Relaxed structures from a DFT study of an adlayer of CH3C on Ru/Si-terminated CsCl-type RuSi(110)

They can include metastable forms and reference structures, such as a clean host or a free molecule. Learned potentials proposed many of the starting structures, and made any amorphous part.

A slab (C12H18Ru32Si32), relaxed in rev-vdW-DF2 with the first 32 atoms held:
94
Lattice="10.1525 0 0 -3.3842 9.5719 0 0 0 25" pbc="T T F"
Ru 0.846 1.196 6
Si 3.384 1.196 6
Ru 5.922 1.196 6
Si 8.46 1.196 6
Si 0 3.59 6
Ru 2.538 3.59 6
Si 5.076 3.59 6
Ru 7.614 3.59 6
Ru -0.846 5.982 6
Si 1.692 5.982 6
Ru 4.23 5.982 6
Si 6.768 5.982 6
Si -1.692 8.375 6
Ru 0.846 8.375 6
Si 3.384 8.375 6
Ru 5.922 8.375 6
Si 0 0 8.072
Ru 2.538 0 8.072
Si 5.076 0 8.072
Ru 7.614 0 8.072
Ru -0.846 2.393 8.072
Si 1.692 2.393 8.072
Ru 4.23 2.393 8.072
Si 6.768 2.393 8.072
Si -1.692 4.786 8.072
Ru 0.846 4.786 8.072
Si 3.384 4.786 8.072
Ru 5.922 4.786 8.072
Ru -2.538 7.179 8.072
Si 0 7.179 8.072
Ru 2.538 7.179 8.072
Si 5.076 7.179 8.072
Ru 4.222 5.973 10.014
Ru 5.929 8.387 10.014
Ru 0.832 1.219 10.079
Ru 2.512 3.595 10.079
Si 5.046 3.591 10.114
Si 3.424 8.347 10.119
Si -1.704 8.403 10.114
Si 3.39 1.192 10.151
Ru 5.955 1.176 10.196
Si 8.483 1.196 10.171
Si -0.017 3.602 10.152
Ru 7.617 3.577 10.173
Ru -0.834 5.984 10.173
Si 1.7 5.962 10.171
Si 6.723 6.015 10.162
Ru 0.876 8.352 10.197
Ru 2.5 0.089 12.139
Ru 4.133 2.398 12.139
Ru 5.783 4.791 12.074
Ru 2.667 7.029 12.144
Ru 7.562 7.308 12.075
Ru 4.414 9.501 12.144
Ru -0.735 2.348 12.232
Si 1.677 2.404 12.223
Ru 0.926 4.697 12.231
Si 8.172 4.99 12.222
Si 2.007 9.35 12.246
Si 6.565 2.517 12.261
Si -0.185 7.329 12.263
Si 0.165 0.159 12.445
Si 3.29 4.577 12.443
Si 5.096 7.165 12.575
C 4.168 0.641 13.283
C 7.756 1.662 13.356
C -0.788 4.148 13.351
C 1.02 6.49 13.356
C 4.238 5.799 13.493
C 6.094 8.431 13.494
C 3.983 0.768 14.772
C 7.648 1.471 14.849
C -0.938 4.258 14.842
C 1.174 6.653 14.849
H 3.102 1.385 15.019
C 4.322 5.591 15.002
C 6.309 8.425 15.003
H 7.168 0.504 15.079
H 1.931 7.423 15.075
H 4.861 1.239 15.247
H 8.241 3.87 15.173
H -0.9 5.307 15.168
H 0.455 9.352 15.243
H 8.629 1.476 15.348
H 7.023 2.249 15.321
H 3.732 4.721 15.336
H 5.367 5.413 15.303
H 1.495 5.724 15.344
H 0.238 6.986 15.329
H 6.829 7.504 15.31
H -3.23 9.277 15.34
H -0.15 3.706 15.384
H 3.967 6.474 15.556
H 5.354 8.459 15.55

A slab (C12H18Ru32Si32), relaxed in rev-vdW-DF2 with the first 32 atoms held:
94
Lattice="10.1525 0 0 -3.3842 9.5719 0 0 0 25" pbc="T T F"
Ru 0.846 1.196 6
Si 3.384 1.196 6
Ru 5.922 1.196 6
Si 8.46 1.196 6
Si 0 3.59 6
Ru 2.538 3.59 6
Si 5.076 3.59 6
Ru 7.614 3.59 6
Ru -0.846 5.982 6
Si 1.692 5.982 6
Ru 4.23 5.982 6
Si 6.768 5.982 6
Si -1.692 8.375 6
Ru 0.846 8.375 6
Si 3.384 8.375 6
Ru 5.922 8.375 6
Si 0 0 8.072
Ru 2.538 0 8.072
Si 5.076 0 8.072
Ru 7.614 0 8.072
Ru -0.846 2.393 8.072
Si 1.692 2.393 8.072
Ru 4.23 2.393 8.072
Si 6.768 2.393 8.072
Si -1.692 4.786 8.072
Ru 0.846 4.786 8.072
Si 3.384 4.786 8.072
Ru 5.922 4.786 8.072
Ru -2.538 7.179 8.072
Si 0 7.179 8.072
Ru 2.538 7.179 8.072
Si 5.076 7.179 8.072
Ru 5.925 8.381 10.018
Ru 0.86 1.192 10.105
Ru 2.556 3.591 10.09
Ru -0.851 5.974 10.117
Si 1.674 5.979 10.093
Ru 4.242 6.007 10.054
Si 6.735 6.008 10.136
Si -1.693 8.376 10.131
Ru 0.84 8.4 10.13
Si 3.375 1.188 10.162
Ru 5.924 1.207 10.179
Si 8.487 1.171 10.152
Si -0.001 3.578 10.165
Si 5.061 3.596 10.152
Ru 7.604 3.591 10.196
Si 3.411 8.349 10.16
Ru 0.853 4.763 12.131
Ru 5.755 4.771 12.137
Ru 2.496 7.04 12.057
Ru 7.571 7.253 12.057
Ru 4.333 9.497 12.105
Ru 2.535 0.059 12.162
Ru -0.728 2.398 12.164
Ru 4.151 2.414 12.219
Si 8.145 4.951 12.215
Si -0.057 7.232 12.203
Si 1.935 9.345 12.205
Si 7.034 2.24 12.254
Si 1.769 2.495 12.366
Si 3.195 4.594 12.402
Si 4.966 7.042 12.415
Si 0.114 0.132 12.479
C 4.171 0.657 13.349
C -0.782 4.141 13.305
C 5.965 8.324 13.311
C 5.805 3.047 13.354
C 3.973 5.876 13.48
C 0.965 1.361 13.579
C 4.186 0.454 14.842
C -0.643 4.355 14.789
C 6.07 8.218 14.833
C 5.884 3.165 14.855
C 3.708 5.896 14.977
C 1.001 1.485 15.085
H 6.478 4.05 15.142
H 0.382 4.161 15.144
H -0.893 5.397 15.06
H 0.302 9.079 15.11
H 5.217 0.389 15.227
H 2.862 5.24 15.243
H 5.938 7.18 15.168
H 7.059 8.541 15.185
H 6.371 2.288 15.312
H 4.89 3.273 15.317
H 3.452 6.912 15.316
H 5.311 8.837 15.341
H 3.68 1.268 15.382
H 1.568 2.372 15.415
H 8.836 3.688 15.355
H 1.476 0.61 15.55
H -0.015 1.562 15.501
H 4.583 5.563 15.556

A slab (C14H21Ru32Si32), relaxed in rev-vdW-DF2 with the first 32 atoms held:
99
Lattice="10.1525 0 0 -3.3842 9.5719 0 0 0 25" pbc="T T F"
Ru 0.846 1.196 6
Si 3.384 1.196 6
Ru 5.922 1.196 6
Si 8.46 1.196 6
Si 0 3.59 6
Ru 2.538 3.59 6
Si 5.076 3.59 6
Ru 7.614 3.59 6
Ru -0.846 5.982 6
Si 1.692 5.982 6
Ru 4.23 5.982 6
Si 6.768 5.982 6
Si -1.692 8.375 6
Ru 0.846 8.375 6
Si 3.384 8.375 6
Ru 5.922 8.375 6
Si 0 0 8.072
Ru 2.538 0 8.072
Si 5.076 0 8.072
Ru 7.614 0 8.072
Ru -0.846 2.393 8.072
Si 1.692 2.393 8.072
Ru 4.23 2.393 8.072
Si 6.768 2.393 8.072
Si -1.692 4.786 8.072
Ru 0.846 4.786 8.072
Si 3.384 4.786 8.072
Ru 5.922 4.786 8.072
Ru -2.538 7.179 8.072
Si 0 7.179 8.072
Ru 2.538 7.179 8.072
Si 5.076 7.179 8.072
Ru 5.92 8.375 10.007
Ru 0.837 1.184 10.058
Si 3.374 1.205 10.148
Si 8.49 1.176 10.137
Si 0.011 3.582 10.146
Ru 2.536 3.59 10.088
Si 5.066 3.596 10.148
Si 1.702 5.976 10.146
Ru 4.237 5.992 10.06
Si 6.737 5.999 10.128
Si -1.719 8.399 10.128
Si 3.413 8.355 10.136
Ru 5.919 1.2 10.167
Ru 7.613 3.59 10.175
Ru -0.832 5.974 10.158
Ru 0.846 8.379 10.175
Ru 2.509 0.136 12.132
Ru -0.711 2.416 12.131
Ru 5.787 4.77 12.132
Ru 2.565 7.048 12.13
Ru 7.518 7.248 12.061
Ru 4.331 9.502 12.085
Si 7.054 2.244 12.229
Ru 4.175 2.433 12.209
Ru 0.899 4.751 12.214
Si 8.176 4.939 12.216
Si -0.237 7.4 12.216
Si 1.929 9.357 12.23
Si 1.814 2.569 12.424
Si 3.267 4.622 12.409
Si 0.104 0.155 12.455
Si 4.97 7.035 12.457
C 4.156 0.675 13.35
C 5.826 3.036 13.348
C -0.756 4.153 13.349
C 0.911 6.511 13.348
C 5.956 8.357 13.307
C 0.961 1.389 13.554
C 4.092 5.812 13.552
C 5.938 3.093 14.849
C -0.906 4.12 14.848
C 0.9 6.662 14.847
C 6.074 8.283 14.831
C 4.138 0.55 14.851
C 0.996 1.503 15.064
C 3.993 5.732 15.062
H 8.666 3.24 15.162
H 6.527 3.968 15.164
H -1.436 5.012 15.226
H -0.115 6.864 15.231
H 5.974 7.251 15.191
H 1.539 7.503 15.158
H 7.055 8.641 15.171
H 0.124 9.275 15.165
H 5.147 0.372 15.26
H 3.737 1.45 15.339
H 6.442 2.201 15.259
H 4.955 3.171 15.337
H 5.301 8.893 15.331
H 1.51 2.42 15.396
H 0.062 4.069 15.366
H 3.3 4.939 15.389
H 1.274 5.767 15.362
H 1.526 0.654 15.518
H -0.019 1.514 15.488
H 4.97 5.513 15.516
H 3.641 6.682 15.49

A slab (C14H21Ru32Si32), relaxed in rev-vdW-DF2 with the first 32 atoms held:
99
Lattice="10.1525 0 0 -3.3842 9.5719 0 0 0 25" pbc="T T F"
Ru 0.846 1.196 6
Si 3.384 1.196 6
Ru 5.922 1.196 6
Si 8.46 1.196 6
Si 0 3.59 6
Ru 2.538 3.59 6
Si 5.076 3.59 6
Ru 7.614 3.59 6
Ru -0.846 5.982 6
Si 1.692 5.982 6
Ru 4.23 5.982 6
Si 6.768 5.982 6
Si -1.692 8.375 6
Ru 0.846 8.375 6
Si 3.384 8.375 6
Ru 5.922 8.375 6
Si 0 0 8.072
Ru 2.538 0 8.072
Si 5.076 0 8.072
Ru 7.614 0 8.072
Ru -0.846 2.393 8.072
Si 1.692 2.393 8.072
Ru 4.23 2.393 8.072
Si 6.768 2.393 8.072
Si -1.692 4.786 8.072
Ru 0.846 4.786 8.072
Si 3.384 4.786 8.072
Ru 5.922 4.786 8.072
Ru -2.538 7.179 8.072
Si 0 7.179 8.072
Ru 2.538 7.179 8.072
Si 5.076 7.179 8.072
Ru 4.223 5.97 10.001
Ru 5.918 8.381 10.013
Ru 0.821 1.201 10.063
Ru 2.499 3.584 10.095
Si 5.037 3.611 10.148
Si 6.727 6.018 10.147
Si -1.697 8.405 10.09
Si 3.428 8.352 10.11
Si 3.388 1.215 10.154
Ru 5.935 1.195 10.193
Si 8.476 1.199 10.15
Si -0.003 3.612 10.161
Ru 7.616 3.589 10.163
Ru -0.818 5.982 10.171
Si 1.71 5.958 10.198
Ru 0.898 8.346 10.182
Ru -2.562 7.32 12.048
Ru 2.522 0.068 12.105
Ru 5.825 4.849 12.089
Ru 2.728 7.058 12.149
Ru 4.411 9.531 12.135
Ru -0.757 2.354 12.202
Ru 4.121 2.4 12.165
Si 6.519 2.542 12.245
Si 8.22 5.016 12.192
Si -0.153 7.292 12.242
Si 2.01 9.366 12.206
Si 1.634 2.337 12.341
Ru 0.941 4.699 12.251
Si 0.187 0.188 12.376
Si 5.164 7.248 12.561
Si 3.358 4.627 12.677
C 4.197 0.644 13.275
C 7.735 1.704 13.329
C -0.795 4.131 13.339
C 1.076 6.516 13.341
C 4.35 5.912 13.539
C 6.154 8.514 13.487
C 2.402 3.392 13.661
C 4.047 0.556 14.771
C 7.597 1.518 14.821
C -1.014 4.252 14.823
C 1.234 6.673 14.831
H 7.13 0.542 15.044
C 6.401 8.596 14.988
H 2.997 0.647 15.089
C 2.247 3.162 15.145
H 8.086 4.048 15.076
C 4.556 5.838 15.05
H 2.012 7.417 15.065
H -0.805 5.273 15.174
H 1.038 9.172 15.159
H 4.614 1.358 15.272
H 8.565 1.542 15.344
H 6.948 2.286 15.277
H 1.539 5.742 15.327
H 5.627 5.898 15.299
H 0.304 7.021 15.313
H 7.024 7.75 15.319
H -3.219 9.521 15.267
H 1.588 2.305 15.365
H -0.394 3.559 15.41
H 4.175 4.899 15.477
H 3.214 2.967 15.63
H 4.053 6.668 15.571
H 5.464 8.561 15.563
H 1.813 4.035 15.652

A slab (C14H21Ru32Si32), relaxed in rev-vdW-DF2 with the first 32 atoms held:
99
Lattice="10.1525 0 0 -3.3842 9.5719 0 0 0 25" pbc="T T F"
Ru 0.846 1.196 6
Si 3.384 1.196 6
Ru 5.922 1.196 6
Si 8.46 1.196 6
Si 0 3.59 6
Ru 2.538 3.59 6
Si 5.076 3.59 6
Ru 7.614 3.59 6
Ru -0.846 5.982 6
Si 1.692 5.982 6
Ru 4.23 5.982 6
Si 6.768 5.982 6
Si -1.692 8.375 6
Ru 0.846 8.375 6
Si 3.384 8.375 6
Ru 5.922 8.375 6
Si 0 0 8.072
Ru 2.538 0 8.072
Si 5.076 0 8.072
Ru 7.614 0 8.072
Ru -0.846 2.393 8.072
Si 1.692 2.393 8.072
Ru 4.23 2.393 8.072
Si 6.768 2.393 8.072
Si -1.692 4.786 8.072
Ru 0.846 4.786 8.072
Si 3.384 4.786 8.072
Ru 5.922 4.786 8.072
Ru -2.538 7.179 8.072
Si 0 7.179 8.072
Ru 2.538 7.179 8.072
Si 5.076 7.179 8.072
Ru 0.846 1.2 10.021
Ru 4.228 5.981 10.049
Ru 5.904 8.351 10.046
Si 3.345 1.225 10.136
Si 8.506 1.166 10.142
Ru 2.551 3.611 10.054
Si 5.065 3.585 10.15
Si 1.694 5.978 10.084
Si 6.767 5.988 10.078
Ru 5.928 1.196 10.206
Si 0.031 3.561 10.204
Ru 7.657 3.555 10.184
Ru -0.844 5.984 10.178
Si -1.725 8.408 10.199
Ru 0.807 8.408 10.186
Si 3.396 8.382 10.151
Ru 0.961 4.733 12.143
Ru 5.851 4.825 12.097
Ru 2.614 7.147 12.104
Ru 7.494 7.237 12.131
Ru 2.382 0.098 12.189
Si 4.8 0.195 12.22
Si 7.042 2.197 12.223
Ru -0.689 2.295 12.205
Ru 4.16 2.523 12.168
Si 8.295 4.941 12.193
Si 0.166 7.036 12.217
Ru 4.316 9.445 12.179
Si 3.401 4.917 12.273
Si 5.065 7.059 12.263
Si 1.793 2.427 12.703
Si 6.677 9.545 12.774
C 5.837 3.064 13.278
C -0.702 4.095 13.313
C -1.016 7.877 13.313
C 2.632 8.916 13.278
C 2.648 3.813 13.57
C 5.829 8.13 13.588
C 0.878 1.202 13.724
C 5.888 3.179 14.78
C -0.818 4.138 14.819
C -1.024 7.838 14.815
C 2.591 8.827 14.785
C 2.81 4.118 15.045
C 5.662 7.74 15.045
H 5.596 4.179 15.14
H 8.432 4.695 15.122
H 2.56 7.784 15.146
C 0.981 1.256 15.243
H 6.902 2.971 15.157
H 3.547 4.918 15.222
H -1.006 6.798 15.179
H 4.766 7.116 15.2
H -0.134 8.341 15.23
H 1.7 9.341 15.186
H 3.474 9.305 15.239
H 5.208 2.451 15.253
H -0.9 3.134 15.261
H 0.039 4.639 15.295
H -1.904 8.324 15.252
H 6.524 7.145 15.382
H 1.863 4.462 15.485
H 1.966 0.887 15.571
H 0.889 2.28 15.623
H 3.129 3.234 15.618
H 0.213 0.647 15.746
H 5.578 8.611 15.715

A slab (C14H21Ru32Si32), relaxed in rev-vdW-DF2 with the first 32 atoms held:
99
Lattice="10.1525 0 0 -3.3842 9.5719 0 0 0 25" pbc="T T F"
Ru 0.846 1.196 6
Si 3.384 1.196 6
Ru 5.922 1.196 6
Si 8.46 1.196 6
Si 0 3.59 6
Ru 2.538 3.59 6
Si 5.076 3.59 6
Ru 7.614 3.59 6
Ru -0.846 5.982 6
Si 1.692 5.982 6
Ru 4.23 5.982 6
Si 6.768 5.982 6
Si -1.692 8.375 6
Ru 0.846 8.375 6
Si 3.384 8.375 6
Ru 5.922 8.375 6
Si 0 0 8.072
Ru 2.538 0 8.072
Si 5.076 0 8.072
Ru 7.614 0 8.072
Ru -0.846 2.393 8.072
Si 1.692 2.393 8.072
Ru 4.23 2.393 8.072
Si 6.768 2.393 8.072
Si -1.692 4.786 8.072
Ru 0.846 4.786 8.072
Si 3.384 4.786 8.072
Ru 5.922 4.786 8.072
Ru -2.538 7.179 8.072
Si 0 7.179 8.072
Ru 2.538 7.179 8.072
Si 5.076 7.179 8.072
Ru 0.857 1.204 10.039
Ru 2.515 3.592 10.043
Ru 4.222 6.003 10.044
Ru 5.92 8.36 10.035
Si 3.376 1.215 10.099
Si 8.51 1.162 10.137
Si 1.722 5.963 10.139
Si 6.747 5.982 10.099
Ru 5.951 1.178 10.182
Si 0.008 3.564 10.155
Si 5.053 3.607 10.156
Ru 7.64 3.567 10.181
Ru -0.844 5.977 10.18
Si -1.727 8.401 10.192
Ru 0.851 8.377 10.181
Si 3.412 8.376 10.153
Ru 2.416 0.11 12.144
Ru 4.163 2.482 12.12
Ru 5.819 4.814 12.124
Ru 7.466 7.256 12.142
Si 4.86 0.135 12.205
Si 7.05 2.191 12.234
Ru -0.685 2.375 12.166
Ru 0.977 4.784 12.213
Si 8.26 4.947 12.196
Si 0.111 7.102 12.186
Ru 2.587 7.062 12.211
Ru 4.313 9.422 12.161
Si 1.819 2.511 12.37
Si 5.012 7.018 12.366
Si 10.091 0.053 12.713
Si 3.462 4.727 12.812
C 5.831 3.049 13.276
C -0.709 4.144 13.344
C -1.046 7.916 13.321
C 2.64 8.866 13.342
C 0.97 1.327 13.563
C 5.847 8.226 13.554
C 2.266 5.585 13.809
C 5.663 3.104 14.775
C -0.943 4.089 14.836
C -1.067 7.907 14.819
C 2.645 9.074 14.835
C 1.2 1.548 15.049
C 5.706 7.933 15.039
H 6.632 0.385 15.105
H 4.958 2.329 15.124
H 5.258 4.077 15.104
H 8.25 4.569 15.099
H -0.997 3.052 15.202
H -1.231 6.886 15.206
H 4.852 7.267 15.242
H -0.105 8.259 15.229
H -1.849 8.55 15.24
H 1.625 9.261 15.214
H 1.283 2.62 15.289
H 6.621 2.94 15.297
C 2.039 5.76 15.268
H 2.146 1.08 15.363
H -0.156 4.596 15.409
H 6.597 7.415 15.42
H 3.049 8.221 15.391
H 1.182 6.408 15.51
H 5.567 8.85 15.635
H 0.394 1.127 15.674
H 1.877 4.784 15.761
H 2.93 6.195 15.755

A slab (C16H24Ru32Si32), relaxed in rev-vdW-DF2 with the first 32 atoms held:
104
Lattice="10.1525 0 0 -3.3842 9.5719 0 0 0 25" pbc="T T F"
Ru 0.846 1.196 6
Si 3.384 1.196 6
Ru 5.922 1.196 6
Si 8.46 1.196 6
Si 0 3.59 6
Ru 2.538 3.59 6
Si 5.076 3.59 6
Ru 7.614 3.59 6
Ru -0.846 5.982 6
Si 1.692 5.982 6
Ru 4.23 5.982 6
Si 6.768 5.982 6
Si -1.692 8.375 6
Ru 0.846 8.375 6
Si 3.384 8.375 6
Ru 5.922 8.375 6
Si 0 0 8.072
Ru 2.538 0 8.072
Si 5.076 0 8.072
Ru 7.614 0 8.072
Ru -0.846 2.393 8.072
Si 1.692 2.393 8.072
Ru 4.23 2.393 8.072
Si 6.768 2.393 8.072
Si -1.692 4.786 8.072
Ru 0.846 4.786 8.072
Si 3.384 4.786 8.072
Ru 5.922 4.786 8.072
Ru -2.538 7.179 8.072
Si 0 7.179 8.072
Ru 2.538 7.179 8.072
Si 5.076 7.179 8.072
Ru 4.265 5.998 10.047
Ru 5.919 8.387 10.015
Ru 0.807 1.24 10.12
Si 3.377 1.182 10.126
Si -0.016 3.596 10.146
Ru 2.539 3.585 10.089
Ru -0.835 5.958 10.142
Si 1.707 5.953 10.147
Si 6.744 6.011 10.094
Si 3.395 8.335 10.103
Si -1.725 8.399 10.115
Ru 5.947 1.173 10.216
Si 8.489 1.165 10.168
Si 5.024 3.609 10.155
Ru 7.587 3.572 10.22
Ru 0.842 8.364 10.166
Ru 7.53 7.218 12.031
Ru 2.511 0.109 12.112
Ru 2.585 7.028 12.107
Ru 4.379 9.48 12.142
Ru 4.151 2.425 12.217
Si 6.786 2.358 12.24
Ru 0.887 4.713 12.21
Ru 5.762 4.753 12.169
Si 8.183 4.946 12.195
Si -0.226 7.372 12.223
Si 1.939 9.323 12.24
Ru -0.775 2.335 12.269
Si 1.735 2.477 12.315
Si 4.988 7.062 12.4
Si 0.143 0.079 12.524
Si 3.183 4.526 12.607
C 4.133 0.597 13.341
C 0.927 6.505 13.344
C -0.769 4.17 13.361
C 6.052 8.249 13.375
C 7.874 1.487 13.473
C 5.598 3.179 13.482
C 4.077 5.847 13.521
C 0.955 1.374 13.584
C 4.069 0.469 14.841
C -0.984 4.331 14.839
C 0.956 6.678 14.844
C 6.433 7.976 14.832
C 7.883 1.171 14.927
C 5.561 3.275 14.968
C 4.028 6.017 15.032
H 6.67 6.908 14.968
C 1.098 1.613 15.07
H -1.228 5.375 15.089
H 1.68 7.455 15.129
H -2.815 8.535 15.115
H 0.002 9.229 15.136
H 7.011 0.559 15.208
H 8.771 0.578 15.172
H 8.315 3.732 15.179
H -0.02 6.996 15.245
H 5.051 0.226 15.28
H 3.708 1.385 15.326
H 1.768 2.467 15.278
H 4.549 3.545 15.303
H 3.766 7.052 15.299
H -0.109 4.04 15.441
H 6.261 4.034 15.356
H 1.243 5.757 15.373
H 0.131 1.847 15.533
H 5.798 2.32 15.451
H 3.284 5.358 15.504
H 4.996 5.801 15.499
H 1.503 0.741 15.601
H 7.903 2.051 15.586
H 5.638 8.226 15.552

A slab (C16H24Ru32Si32), relaxed in rev-vdW-DF2 with the first 32 atoms held:
104
Lattice="10.1525 0 0 -3.3842 9.5719 0 0 0 25" pbc="T T F"
Ru 0.846 1.196 6
Si 3.384 1.196 6
Ru 5.922 1.196 6
Si 8.46 1.196 6
Si 0 3.59 6
Ru 2.538 3.59 6
Si 5.076 3.59 6
Ru 7.614 3.59 6
Ru -0.846 5.982 6
Si 1.692 5.982 6
Ru 4.23 5.982 6
Si 6.768 5.982 6
Si -1.692 8.375 6
Ru 0.846 8.375 6
Si 3.384 8.375 6
Ru 5.922 8.375 6
Si 0 0 8.072
Ru 2.538 0 8.072
Si 5.076 0 8.072
Ru 7.614 0 8.072
Ru -0.846 2.393 8.072
Si 1.692 2.393 8.072
Ru 4.23 2.393 8.072
Si 6.768 2.393 8.072
Si -1.692 4.786 8.072
Ru 0.846 4.786 8.072
Si 3.384 4.786 8.072
Ru 5.922 4.786 8.072
Ru -2.538 7.179 8.072
Si 0 7.179 8.072
Ru 2.538 7.179 8.072
Si 5.076 7.179 8.072
Ru 0.851 1.206 10.054
Si 3.356 1.206 10.104
Si 8.477 1.174 10.103
Ru 2.545 3.598 10.054
Si 1.71 5.96 10.104
Ru 4.236 5.992 10.054
Si 6.741 5.992 10.103
Ru 5.929 8.384 10.054
Ru 5.93 1.179 10.171
Si 0.017 3.568 10.174
Si 5.049 3.599 10.174
Ru 7.594 3.591 10.17
Ru -0.838 5.964 10.171
Si -1.718 8.385 10.173
Ru 0.826 8.377 10.171
Si 3.401 8.353 10.173
Ru -0.764 2.329 12.129
Ru 4.14 2.449 12.131
Ru 2.621 7.114 12.13
Ru 7.526 7.236 12.13
Ru 2.42 0.028 12.151
Si 4.845 0.121 12.179
Si 6.96 2.215 12.179
Ru 0.911 4.684 12.151
Ru 5.804 4.813 12.151
Si 8.228 4.907 12.178
Si 0.191 7.001 12.179
Ru 4.294 9.47 12.15
Si 1.7 2.303 12.498
Si 3.295 4.763 12.499
Si 5.084 7.088 12.495
Si 6.68 9.55 12.494
C 5.808 3.063 13.303
C -0.741 4.106 13.302
C -0.959 7.851 13.303
C 2.644 8.891 13.303
C 0.692 1.221 13.571
C 2.61 3.454 13.574
C 4.078 6.007 13.572
C 5.995 8.241 13.57
C 6 3.105 14.799
C -0.767 4.306 14.797
C -0.764 7.898 14.798
C 2.62 9.087 14.799
H -1.414 5.163 15.049
C 6.169 8.006 15.049
H 5.354 0.368 15.054
C 0.41 1.306 15.05
H 7.019 2.772 15.055
C 2.779 3.22 15.054
C 3.802 6.091 15.052
H 0.257 7.57 15.053
H 5.882 4.119 15.213
H 0.23 4.528 15.212
H -0.886 8.914 15.209
H 3.617 9.312 15.212
H 9.531 0.983 15.264
H 2.818 2.141 15.271
H 5.306 2.441 15.334
H -1.169 3.437 15.337
H 2.77 5.77 15.269
H 6.21 6.926 15.265
H -1.454 7.234 15.339
H 2.224 8.213 15.336
H 0.515 2.323 15.429
H 3.7 3.661 15.436
H 3.911 7.107 15.433
H 7.091 8.448 15.429
H 5.351 8.434 15.649
H 1.086 0.68 15.652
H 1.96 3.65 15.652
H 4.479 5.461 15.65

A slab (C16H24Ru32Si32), relaxed in rev-vdW-DF2 with the first 32 atoms held:
104
Lattice="10.1525 0 0 -3.3842 9.5719 0 0 0 25" pbc="T T F"
Ru 0.846 1.196 6
Si 3.384 1.196 6
Ru 5.922 1.196 6
Si 8.46 1.196 6
Si 0 3.59 6
Ru 2.538 3.59 6
Si 5.076 3.59 6
Ru 7.614 3.59 6
Ru -0.846 5.982 6
Si 1.692 5.982 6
Ru 4.23 5.982 6
Si 6.768 5.982 6
Si -1.692 8.375 6
Ru 0.846 8.375 6
Si 3.384 8.375 6
Ru 5.922 8.375 6
Si 0 0 8.072
Ru 2.538 0 8.072
Si 5.076 0 8.072
Ru 7.614 0 8.072
Ru -0.846 2.393 8.072
Si 1.692 2.393 8.072
Ru 4.23 2.393 8.072
Si 6.768 2.393 8.072
Si -1.692 4.786 8.072
Ru 0.846 4.786 8.072
Si 3.384 4.786 8.072
Ru 5.922 4.786 8.072
Ru -2.538 7.179 8.072
Si 0 7.179 8.072
Ru 2.538 7.179 8.072
Si 5.076 7.179 8.072
Ru 0.839 1.202 10.036
Si 3.396 1.199 10.13
Si 8.476 1.167 10.134
Ru 2.543 3.546 10.081
Si 0.022 3.61 10.057
Ru 4.259 5.98 10.062
Si 3.405 8.329 10.129
Si -1.706 8.377 10.066
Ru 5.91 8.403 10.067
Si 5.034 3.625 10.205
Ru 7.557 3.609 10.23
Ru -0.854 5.986 10.165
Si 1.733 5.967 10.18
Si 6.741 5.986 10.176
Ru 0.876 8.359 10.179
Ru 5.921 1.207 10.257
Ru 2.462 0.073 12.07
Ru -0.793 2.327 12.079
Ru 0.912 4.729 12.108
Ru 7.499 7.259 12.099
Ru 7.757 0.021 12.201
Si 0.109 0.051 12.24
Si 1.588 2.388 12.21
Si 6.714 2.416 12.243
Si -1.496 4.711 12.209
Ru 2.623 7.074 12.169
Si -0.224 7.302 12.224
Ru 4.055 2.446 12.276
Ru 5.74 4.894 12.315
Si 1.94 9.356 12.271
Si 5.011 7.245 12.596
Si 3.294 4.723 12.778
C 4.075 0.612 13.313
C 7.497 5.535 13.34
C 0.948 6.482 13.342
C 7.953 1.652 13.433
C 5.582 3.2 13.494
C 6.056 8.501 13.488
C 2.26 3.442 13.604
C 4.155 6.042 13.717
C 3.849 0.372 14.785
C 7.723 5.618 14.826
C 0.988 6.425 14.84
C 8.224 1.8 14.891
H -0.264 9.129 14.944
C 5.482 3.141 14.979
C 1.819 3.155 15.026
C 6.31 8.653 14.975
H 9.275 1.575 15.117
H -1.873 6.53 15.086
H 1.561 2.092 15.162
H 8.047 2.833 15.22
H 8.326 4.768 15.195
H 1.754 5.738 15.21
C 4.146 6.228 15.223
H -3.118 9.458 15.188
H 4.782 0.065 15.296
H 3.459 1.254 15.306
H 4.487 3.476 15.305
H 0.908 3.729 15.257
H 0.03 6.088 15.262
H 1.21 7.414 15.273
H 5.611 2.117 15.355
H 6.796 5.633 15.415
H 6.732 7.739 15.404
H 7.595 1.136 15.51
H 6.213 3.78 15.489
H 3.644 7.173 15.487
H 5.387 8.869 15.531
H 5.162 6.292 15.634
H 2.567 3.417 15.793
H 3.635 5.42 15.765
